Relaxed structures from a DFT study of Ru(EtCp)2 adsorbed on Co(0001), with a full layer of H in fcc hollows

They can include metastable forms and reference structures, such as a clean host or a free molecule. Learned potentials proposed many of the starting structures, and made any amorphous part.

A slab (C14Co64H34Ru, net moment 115.7 μB), relaxed in r2SCAN+rVV10 with the first 32 atoms held:
113
Lattice="9.8533 0 0 -4.9267 8.5332 0 0 0 31" pbc="T T F"
Co 0 1.422 5
Co 2.463 1.422 5
Co 4.927 1.422 5
Co 7.39 1.422 5
Co -1.232 3.555 5
Co 1.232 3.555 5
Co 3.695 3.555 5
Co 6.158 3.555 5
Co -2.463 5.689 5
Co 0 5.689 5
Co 2.463 5.689 5
Co 4.927 5.689 5
Co -3.695 7.822 5
Co -1.232 7.822 5
Co 1.232 7.822 5
Co 3.695 7.822 5
Co 1.232 0.711 7.001
Co 3.695 0.711 7.001
Co 6.158 0.711 7.001
Co 8.622 0.711 7.001
Co 0 2.844 7.001
Co 2.463 2.844 7.001
Co 4.927 2.844 7.001
Co 7.39 2.844 7.001
Co -1.232 4.978 7.001
Co 1.232 4.978 7.001
Co 3.695 4.978 7.001
Co 6.158 4.978 7.001
Co -2.463 7.111 7.001
Co 0 7.111 7.001
Co 2.463 7.111 7.001
Co 4.927 7.111 7.001
Co -3.719 7.837 9.05
Co -0.025 1.438 9.053
Co 2.44 1.437 9.054
Co 4.903 1.437 9.054
Co 7.365 1.436 9.053
Co -1.255 3.57 9.054
Co 1.208 3.57 9.057
Co 3.671 3.569 9.056
Co 6.133 3.569 9.053
Co -2.487 5.702 9.052
Co -0.024 5.703 9.056
Co 2.439 5.702 9.055
Co 4.901 5.702 9.052
Co -1.254 7.838 9.053
Co 1.208 7.837 9.054
Co 3.67 7.837 9.051
Co 1.206 0.731 11.031
Co 3.675 0.729 11.033
Co 6.134 0.726 11.038
Co 8.597 0.724 11.028
Co -0.021 2.861 11.042
Co 2.439 2.857 11.045
Co 4.904 2.856 11.041
Co 7.364 2.857 11.032
Co -1.252 4.993 11.04
Co 1.208 4.99 11.041
Co 3.671 4.99 11.037
Co 6.133 4.991 11.028
Co -2.482 7.122 11.027
Co -0.025 7.125 11.037
Co 2.442 7.125 11.033
Co 4.903 7.125 11.027
H 2.445 0.018 11.939
H 9.84 0.005 11.948
H 7.368 4.282 11.948
H 6.135 6.413 11.944
H 4.904 0.013 11.96
H 7.366 0.01 11.958
H 1.208 2.143 11.975
H 3.676 2.144 11.97
H 6.139 2.143 11.968
H 8.602 2.151 11.954
H -0.022 4.278 11.975
H 2.444 4.282 11.971
H 4.907 4.275 11.96
H -1.252 6.41 11.967
H 1.215 6.413 11.957
H 3.682 6.412 11.955
H 8.793 0.734 13.836
H -2.791 7.449 13.832
H 5.369 5.327 14.154
H 2.914 6.71 14.166
H -2.185 4.282 14.388
H 0.85 8.161 14.356
H 6.382 3.086 14.579
H 0.464 6.452 14.586
C 8.781 0.678 14.915
C -2.828 7.409 14.91
C 6.827 3.983 15.019
C 1.011 7.298 15.01
C 5.804 5.115 15.136
C 2.504 6.989 15.143
H 3.168 0.748 15.518
H -0.01 2.553 15.524
C -3.438 6.366 15.678
C 3.271 8.152 15.682
C -0.515 1.642 15.808
H 4.978 4.801 15.781
H 2.644 6.123 15.798
C -2.282 8.38 15.803
H 7.227 3.712 15.998
H 0.568 7.53 15.98
Ru -4.439 8.261 16.108
C 9.098 1.19 17.141
C -3.255 6.702 17.059
C -2.545 7.941 17.136
C 3.47 8.48 17.063
H 6.255 6.114 17.897
H 3.142 7.882 17.901
H -0.458 1.696 18.047
H -2.26 8.454 18.042

A slab (C14Co64H34Ru, net moment 115.7 μB), relaxed in r2SCAN+rVV10 with the first 32 atoms held:
113
Lattice="9.8533 0 0 -4.9267 8.5332 0 0 0 31" pbc="T T F"
Co 0 1.422 5
Co 2.463 1.422 5
Co 4.927 1.422 5
Co 7.39 1.422 5
Co -1.232 3.555 5
Co 1.232 3.555 5
Co 3.695 3.555 5
Co 6.158 3.555 5
Co -2.463 5.689 5
Co 0 5.689 5
Co 2.463 5.689 5
Co 4.927 5.689 5
Co -3.695 7.822 5
Co -1.232 7.822 5
Co 1.232 7.822 5
Co 3.695 7.822 5
Co 1.232 0.711 7.001
Co 3.695 0.711 7.001
Co 6.158 0.711 7.001
Co 8.622 0.711 7.001
Co 0 2.844 7.001
Co 2.463 2.844 7.001
Co 4.927 2.844 7.001
Co 7.39 2.844 7.001
Co -1.232 4.978 7.001
Co 1.232 4.978 7.001
Co 3.695 4.978 7.001
Co 6.158 4.978 7.001
Co -2.463 7.111 7.001
Co 0 7.111 7.001
Co 2.463 7.111 7.001
Co 4.927 7.111 7.001
Co 3.672 3.569 9.05
Co -0.022 1.435 9.052
Co 2.441 1.435 9.053
Co 4.903 1.434 9.053
Co 7.366 1.437 9.053
Co -1.256 3.57 9.056
Co 1.208 3.569 9.052
Co 6.136 3.569 9.052
Co -2.485 5.704 9.056
Co -0.024 5.702 9.056
Co 2.438 5.702 9.051
Co 4.905 5.702 9.052
Co -3.717 7.835 9.054
Co -1.255 7.836 9.056
Co 1.207 7.835 9.054
Co 3.672 7.835 9.051
Co 1.216 0.721 11.029
Co 3.67 0.727 11.045
Co 6.137 0.723 11.029
Co 8.596 0.729 11.032
Co -0.029 2.857 11.034
Co 2.447 2.856 11.031
Co 4.9 2.852 11.027
Co 7.371 2.859 11.042
Co -1.255 4.991 11.041
Co 1.208 4.99 11.035
Co 3.669 4.996 11.022
Co 6.144 4.994 11.035
Co -2.488 7.126 11.048
Co -0.023 7.123 11.037
Co 2.441 7.122 11.034
Co 4.907 7.118 11.032
H 9.838 0.015 11.939
H 1.212 2.146 11.94
H 6.137 2.15 11.949
H 2.442 4.273 11.948
H 4.915 4.277 11.928
H 2.446 0.013 11.977
H 4.907 0.012 11.958
H 7.371 0.009 11.954
H 3.676 2.146 11.974
H 8.6 2.14 11.973
H -0.018 4.276 11.962
H 7.37 4.276 11.973
H -1.25 6.412 11.97
H 1.215 6.409 11.959
H 3.674 6.41 11.96
H 6.137 6.409 11.975
H 3.943 4.284 13.847
H 3.892 7.947 13.834
H 1.256 4.725 14.145
H 1.207 7.477 14.18
H 6.357 1.46 14.325
H 1.508 2.207 14.349
H -0.176 2.718 14.516
H 4.684 0.941 14.562
C 3.879 4.3 14.925
C 3.843 7.941 14.912
C 5.691 0.901 14.987
C 0.815 2.776 14.975
C 1.279 4.226 15.12
C 1.244 7.99 15.147
H -3.853 7.965 15.514
H 6.028 4.302 15.557
C 2.662 4.315 15.679
C 2.637 7.92 15.684
C 4.983 4.31 15.829
H 0.586 4.775 15.766
H 0.568 7.446 15.814
C 4.96 7.948 15.801
H 5.67 1.417 15.949
H 0.764 2.281 15.947
Ru 3.805 6.125 16.118
C 3.029 4.324 17.064
C 3.025 7.923 17.063
C 4.452 7.939 17.137
C 4.456 4.323 17.158
H 2.339 4.332 17.894
H 2.346 7.914 17.903
H 5.042 7.942 18.04
H 5.033 4.331 18.069

A slab (C14Co64H34Ru, net moment 115.7 μB), relaxed in r2SCAN+rVV10 with the first 32 atoms held:
113
Lattice="9.8533 0 0 -4.9267 8.5332 0 0 0 31" pbc="T T F"
Co 0 1.422 5
Co 2.463 1.422 5
Co 4.927 1.422 5
Co 7.39 1.422 5
Co -1.232 3.555 5
Co 1.232 3.555 5
Co 3.695 3.555 5
Co 6.158 3.555 5
Co -2.463 5.689 5
Co 0 5.689 5
Co 2.463 5.689 5
Co 4.927 5.689 5
Co -3.695 7.822 5
Co -1.232 7.822 5
Co 1.232 7.822 5
Co 3.695 7.822 5
Co 1.232 0.711 7.001
Co 3.695 0.711 7.001
Co 6.158 0.711 7.001
Co 8.622 0.711 7.001
Co 0 2.844 7.001
Co 2.463 2.844 7.001
Co 4.927 2.844 7.001
Co 7.39 2.844 7.001
Co -1.232 4.978 7.001
Co 1.232 4.978 7.001
Co 3.695 4.978 7.001
Co 6.158 4.978 7.001
Co -2.463 7.111 7.001
Co 0 7.111 7.001
Co 2.463 7.111 7.001
Co 4.927 7.111 7.001
Co -0.025 1.438 9.052
Co 2.441 1.437 9.054
Co 4.902 1.436 9.054
Co 7.364 1.436 9.052
Co -1.256 3.569 9.053
Co 1.207 3.57 9.056
Co 3.67 3.57 9.053
Co 6.133 3.569 9.051
Co -2.486 5.703 9.052
Co -0.023 5.704 9.056
Co 2.438 5.703 9.055
Co 4.901 5.703 9.051
Co -3.719 7.836 9.051
Co -1.255 7.836 9.055
Co 1.206 7.837 9.055
Co 3.67 7.836 9.051
Co 1.209 0.731 11.027
Co 3.675 0.723 11.035
Co 6.13 0.73 11.041
Co 8.594 0.728 11.023
Co -0.022 2.859 11.045
Co 2.437 2.857 11.037
Co 4.905 2.854 11.037
Co 7.363 2.853 11.03
Co -1.247 4.995 11.034
Co 1.207 4.992 11.042
Co 3.669 4.995 11.033
Co 6.131 4.997 11.022
Co -2.487 7.119 11.037
Co -0.025 7.125 11.046
Co 2.438 7.123 11.037
Co 4.904 7.119 11.03
H 2.445 0.01 11.945
H 9.828 0.008 11.929
H 4.9 4.275 11.947
H 7.376 4.276 11.93
H 4.907 0.012 11.972
H 7.364 0.011 11.95
H 1.209 2.145 11.973
H 3.674 2.143 11.957
H 6.139 2.149 11.976
H 8.6 2.151 11.956
H -0.021 4.276 11.973
H 2.445 4.28 11.96
H -1.255 6.41 11.973
H 1.213 6.412 11.972
H 3.677 6.419 11.96
H 6.136 6.417 11.965
H 0.945 0.016 13.837
H 6.298 4.688 13.78
H 8.591 0.98 14.153
H 3.684 5.428 14.158
H 3.743 2.921 14.392
H -1.383 8.147 14.418
H 3.412 7.799 14.49
H 2.115 3.558 14.641
C -3.56 8.494 14.828
C 8.238 0.271 14.907
C 6.284 4.758 14.856
C 3.129 3.542 15.049
H 7.178 0.471 15.072
C 3.706 4.959 15.147
C -2.181 8.278 15.135
H -1.41 4.525 15.404
C -2.434 4.668 15.716
C 5.112 4.95 15.653
H 3.079 5.574 15.801
C 0.635 0.089 16.05
H 3.096 3.057 16.026
Ru -3.35 6.631 15.969
C 9.033 0.412 16.198
H 8.942 1.443 16.562
C -2.049 8.273 16.556
C 5.536 4.98 17.02
H 3.676 8.312 16.98
C 6.956 4.807 17.061
H -1.132 8.136 17.109
C -3.348 8.478 17.118
H -2.285 4.787 17.949
H 4.889 5.109 17.874
H -3.583 8.527 18.171

The free adsorbate (C14H18Ru), relaxed in r2SCAN+rVV10:
33
C14H18Ru
Ru 0.561 0.986 0.431
C 1.742 -0.58 1.372
C 1.549 -0.906 -0.01
C 0.932 -2.156 -0.545
C 1.962 -3.275 -0.718
C 2.159 0.138 -0.777
C 2.716 1.098 0.122
C 2.458 0.653 1.454
H 1.401 -1.174 2.208
H 0.137 -2.486 0.13
H 0.455 -1.942 -1.506
H 2.75 -2.972 -1.41
H 1.496 -4.182 -1.108
H 2.434 -3.516 0.236
H 2.191 0.184 -1.855
H 3.242 1.999 -0.155
H 2.753 1.158 2.361
C -0.978 1.92 -0.789
C -1.569 0.871 -0.012
C -2.332 -0.301 -0.538
C -3.82 0.012 -0.704
C -1.389 1.216 1.367
C -0.69 2.46 1.438
C -0.436 2.896 0.102
H -0.953 1.96 -1.868
H -1.908 -0.606 -1.499
H -2.206 -1.149 0.141
H -3.967 0.841 -1.398
H -4.265 0.297 0.251
H -4.364 -0.853 -1.088
H -1.729 0.629 2.207
H -0.407 2.979 2.34
H 0.074 3.803 -0.183

A slab (C14Co64H34Ru, net moment 98.6 μB), relaxed in rev-vdW-DF2 with the first 32 atoms held:
113
Lattice="9.8918 0 0 -4.9459 8.5665 0 0 0 31.1209" pbc="T T F"
Co 0 1.428 5.019
Co 2.473 1.428 5.019
Co 4.946 1.428 5.019
Co 7.419 1.428 5.019
Co -1.237 3.569 5.019
Co 1.237 3.569 5.019
Co 3.709 3.569 5.019
Co 6.182 3.569 5.019
Co -2.473 5.711 5.019
Co 0 5.711 5.019
Co 2.473 5.711 5.019
Co 4.946 5.711 5.019
Co -3.709 7.853 5.019
Co -1.237 7.853 5.019
Co 1.237 7.853 5.019
Co 3.709 7.853 5.019
Co 1.237 0.714 7.028
Co 3.709 0.714 7.028
Co 6.182 0.714 7.028
Co 8.656 0.714 7.028
Co 0 2.855 7.028
Co 2.473 2.855 7.028
Co 4.946 2.855 7.028
Co 7.419 2.855 7.028
Co -1.237 4.997 7.028
Co 1.237 4.997 7.028
Co 3.709 4.997 7.028
Co 6.182 4.997 7.028
Co -2.473 7.139 7.028
Co 0 7.139 7.028
Co 2.473 7.139 7.028
Co 4.946 7.139 7.028
Co 0 1.43 9.046
Co 2.473 1.43 9.047
Co 4.946 1.429 9.048
Co 7.418 1.429 9.046
Co -1.237 3.57 9.048
Co 1.237 3.57 9.05
Co 3.709 3.57 9.05
Co 6.181 3.57 9.047
Co -2.473 5.711 9.046
Co 0 5.712 9.049
Co 2.472 5.711 9.049
Co 4.945 5.711 9.046
Co -3.71 7.854 9.045
Co -1.236 7.854 9.046
Co 1.236 7.854 9.048
Co 3.708 7.853 9.045
Co 1.235 0.718 11.023
Co 3.711 0.718 11.028
Co 6.181 0.716 11.031
Co 8.654 0.715 11.023
Co 0 2.858 11.031
Co 2.471 2.857 11.035
Co 4.945 2.856 11.033
Co 7.416 2.857 11.027
Co -1.237 4.999 11.031
Co 1.235 4.998 11.034
Co 3.708 4.998 11.031
Co 6.181 4.998 11.025
Co -2.472 7.139 11.022
Co -0.001 7.14 11.029
Co 2.473 7.14 11.027
Co 4.945 7.139 11.022
H 2.47 0.009 11.937
H 7.415 0.003 11.949
H 8.65 2.148 11.945
H 7.413 4.288 11.947
H 3.71 6.43 11.949
H 6.176 6.429 11.942
H -4.945 8.563 11.94
H 4.94 0.004 11.953
H 1.229 2.142 11.959
H 3.707 2.143 11.958
H 6.18 2.144 11.957
H -0.006 4.286 11.959
H 2.47 4.289 11.959
H 4.943 4.286 11.953
H -1.241 6.428 11.953
H 1.234 6.43 11.952
H 9.024 0.82 13.841
H -2.662 7.521 13.851
H 5.49 5.421 14.223
H 3.084 6.841 14.22
H -2.103 4.347 14.423
H 1.037 8.34 14.377
H 0.62 6.629 14.64
H 6.482 3.163 14.668
C 9.01 0.784 14.928
C -2.691 7.497 14.938
C 6.954 4.067 15.085
C 1.184 7.481 15.053
C 5.943 5.216 15.208
C 2.674 7.148 15.197
H 3.366 0.802 15.511
H 0.215 2.664 15.502
C -3.313 6.469 15.729
C 3.461 8.312 15.718
C -0.307 1.759 15.806
C -2.119 8.474 15.815
H 5.117 4.914 15.875
H 2.798 6.284 15.873
H 0.74 7.74 16.026
H 7.379 3.805 16.066
Ru -4.28 8.395 16.142
C 8.612 0.097 17.097
C -3.11 6.824 17.108
C -0.556 1.335 17.153
C -2.377 8.056 17.162
H -3.455 6.247 17.964
H 3.323 8.085 17.953
H 2.877 0.012 18.065
H -0.252 1.859 18.055

A slab (C14Co64H34Ru, net moment 100.5 μB), relaxed in vdW-DF2 with the first 32 atoms held:
113
Lattice="10.2031 0 0 -5.1016 8.8362 0 0 0 32.1005" pbc="T T F"
Co 0 1.472 5.178
Co 2.55 1.472 5.178
Co 5.102 1.472 5.178
Co 7.652 1.472 5.178
Co -1.276 3.681 5.178
Co 1.276 3.681 5.178
Co 3.826 3.681 5.178
Co 6.377 3.681 5.178
Co -2.55 5.891 5.178
Co 0 5.891 5.178
Co 2.55 5.891 5.178
Co 5.102 5.891 5.178
Co -3.826 8.1 5.178
Co -1.276 8.1 5.178
Co 1.276 8.1 5.178
Co 3.826 8.1 5.178
Co 1.276 0.736 7.25
Co 3.826 0.736 7.25
Co 6.377 0.736 7.25
Co 8.928 0.736 7.25
Co 0 2.945 7.25
Co 2.55 2.945 7.25
Co 5.102 2.945 7.25
Co 7.652 2.945 7.25
Co -1.276 5.155 7.25
Co 1.276 5.155 7.25
Co 3.826 5.155 7.25
Co 6.377 5.155 7.25
Co -2.55 7.363 7.25
Co 0 7.363 7.25
Co 2.55 7.363 7.25
Co 5.102 7.363 7.25
Co -0.002 1.475 9.332
Co 2.549 1.475 9.334
Co 5.099 1.474 9.334
Co 7.648 1.474 9.331
Co -1.277 3.683 9.334
Co 1.273 3.683 9.336
Co 3.823 3.682 9.335
Co 6.373 3.681 9.332
Co -2.553 5.891 9.33
Co -0.002 5.891 9.334
Co 2.548 5.891 9.334
Co 5.098 5.891 9.33
Co -3.829 8.102 9.329
Co -1.277 8.102 9.331
Co 1.272 8.102 9.332
Co 3.823 8.101 9.328
Co 1.272 0.741 11.376
Co 3.824 0.739 11.382
Co 6.371 0.74 11.381
Co 8.923 0.739 11.369
Co -0.003 2.948 11.384
Co 2.546 2.947 11.387
Co 5.098 2.946 11.384
Co 7.647 2.947 11.378
Co -1.278 5.156 11.381
Co 1.271 5.155 11.384
Co 3.822 5.156 11.382
Co 6.372 5.154 11.372
Co -2.553 7.365 11.368
Co -0.004 7.366 11.379
Co 2.547 7.364 11.374
Co 5.095 7.364 11.37
H 2.543 0.004 12.264
H 5.094 0.004 12.276
H 7.644 0.003 12.264
H 10.198 0 12.257
H 1.264 2.21 12.281
H 3.819 2.212 12.28
H 6.37 2.213 12.279
H 8.92 2.212 12.268
H -0.01 4.423 12.281
H 2.544 4.425 12.28
H 5.095 4.423 12.273
H 7.643 4.425 12.267
H -1.284 6.63 12.27
H 1.269 6.633 12.27
H 3.821 6.634 12.271
H 6.367 6.631 12.254
H 9.152 0.596 14.283
H -2.845 7.483 14.27
H 5.631 5.35 14.661
H 3.055 6.868 14.661
H -2.274 4.277 14.841
H 0.994 8.349 14.828
H 6.633 3.104 15.113
H 0.601 6.646 15.097
C -2.87 7.462 15.347
C 9.149 0.555 15.36
C 7.111 4.004 15.513
C 1.151 7.501 15.501
C 6.088 5.162 15.638
C 2.66 7.174 15.636
H 3.35 0.49 15.908
H 0.023 2.44 15.933
C -3.482 6.434 16.148
C -0.481 1.535 16.237
C 3.455 8.347 16.154
C -2.29 8.444 16.218
H 5.278 4.859 16.311
H 2.786 6.318 16.309
H 7.542 3.755 16.486
H 0.716 7.756 16.471
Ru -4.521 8.404 16.567
C -3.269 6.795 17.526
C 3.669 8.698 17.535
C 9.487 1.107 17.587
C -2.536 8.031 17.57
H 6.607 6.222 18.381
H 3.333 8.125 18.386
H -0.419 1.631 18.481
H -2.217 8.548 18.461
